Relaxed crystal structures

VMo2S4 (C2/m), relaxed in PBE:
{"group": "C2/m", "cell": {"a": 12.872, "b": 3.205, "c": 6.014, "beta": 114.08}, "sites": [["V", "2a", 0, 0, 0], ["Mo", "4i", 0.2583, 0, 0.3152], ["S", "4i", 0.1056, 0, 0.4411], ["S", "4i", 0.3631, 0, 0.0271]]}

Cr3S4 (C2/m), relaxed in PBE:
{"group": "C2/m", "cell": {"a": 12.416, "b": 3.425, "c": 5.876, "beta": 116.46}, "sites": [["Cr", "2a", 0, 0, 0], ["Cr", "4i", 0.2572, 0, 0.2924], ["S", "4i", 0.1177, 0, 0.4558], ["S", "4i", 0.3613, 0, 0.0178]]}

NaCr2S4 (C2/m), relaxed in PBE:
{"group": "C2/m", "cell": {"a": 14.668, "b": 3.414, "c": 5.719, "beta": 109.18}, "sites": [["Na", "2a", 0, 0, 0], ["Cr", "4i", 0.2525, 0, 0.2777], ["S", "4i", 0.1455, 0, 0.4998], ["S", "4i", 0.3414, 0, -0.0092]]}

NaCr2O4 (C2/m), relaxed in PBE:
{"group": "C2/m", "cell": {"a": 12.186, "b": 2.937, "c": 4.951, "beta": 112.48}, "sites": [["Na", "2a", 0, 0, 0], ["Cr", "4i", 0.2622, 0, 0.265], ["O", "4i", 0.1564, 0, 0.4908], ["O", "4i", 0.338, 0, -0.0102]]}

NaCr2O4 (C2/m), relaxed in PBE:
{"group": "C2/m", "cell": {"a": 11.362, "b": 2.939, "c": 4.98, "beta": 100.02}, "sites": [["Na", "2a", 0, 0, 0], ["Cr", "4i", 0.2418, 0, 0.7468], ["O", "4i", 0.1641, 0, 0.3731], ["O", "4i", 0.3453, 0, 0.1163]]}

KCr2O4 (C2/m), relaxed in PBE:
{"group": "C2/m", "cell": {"a": 13.454, "b": 2.973, "c": 4.961, "beta": 109.7}, "sites": [["K", "2a", 0, 0, 0], ["Cr", "4i", 0.2588, 0, 0.261], ["O", "4i", 0.1676, 0, 0.5073], ["O", "4i", 0.3274, 0, -0.0202]]}

KMn2O4 (C2/m), relaxed in PBE:
{"group": "C2/m", "cell": {"a": 13.446, "b": 3.005, "c": 4.935, "beta": 109.18}, "sites": [["K", "2a", 0, 0, 0], ["Mn", "4i", 0.2541, 0, 0.2559], ["O", "4i", 0.1709, 0, 0.5043], ["O", "4i", 0.3279, 0, -0.0126]]}

NaMn2O4 (C2/m), relaxed in PBE:
{"group": "C2/m", "cell": {"a": 12.317, "b": 2.873, "c": 4.89, "beta": 112.39}, "sites": [["Na", "2a", 0, 0, 0], ["Mn", "4i", 0.2556, 0, 0.2577], ["O", "4i", 0.1588, 0, 0.4901], ["O", "4i", 0.3394, 0, -0.0058]]}

KV2O4 (C2/m), relaxed in PBE:
{"group": "C2/m", "cell": {"a": 13.353, "b": 3.016, "c": 4.926, "beta": 107.3}, "sites": [["K", "2a", 0, 0, 0], ["V", "4i", 0.2585, 0, 0.2664], ["O", "4i", 0.1642, 0, 0.5102], ["O", "4i", 0.3275, 0, -0.0264]]}

RbV2O4 (C2/m), relaxed in PBE:
{"group": "C2/m", "cell": {"a": 13.798, "b": 3.062, "c": 4.912, "beta": 105.19}, "sites": [["Rb", "2a", 0, 0, 0], ["V", "4i", 0.2578, 0, 0.2651], ["O", "4i", 0.1686, 0, 0.5213], ["O", "4i", 0.3234, 0, -0.0351]]}

NaV2O4 (C2/m), relaxed in PBE:
{"group": "C2/m", "cell": {"a": 12.578, "b": 2.898, "c": 4.984, "beta": 114.28}, "sites": [["Na", "2a", 0, 0, 0], ["V", "4i", 0.2622, 0, 0.2538], ["O", "4i", 0.1575, 0, 0.4803], ["O", "4i", 0.3443, 0, 0.0041]]}
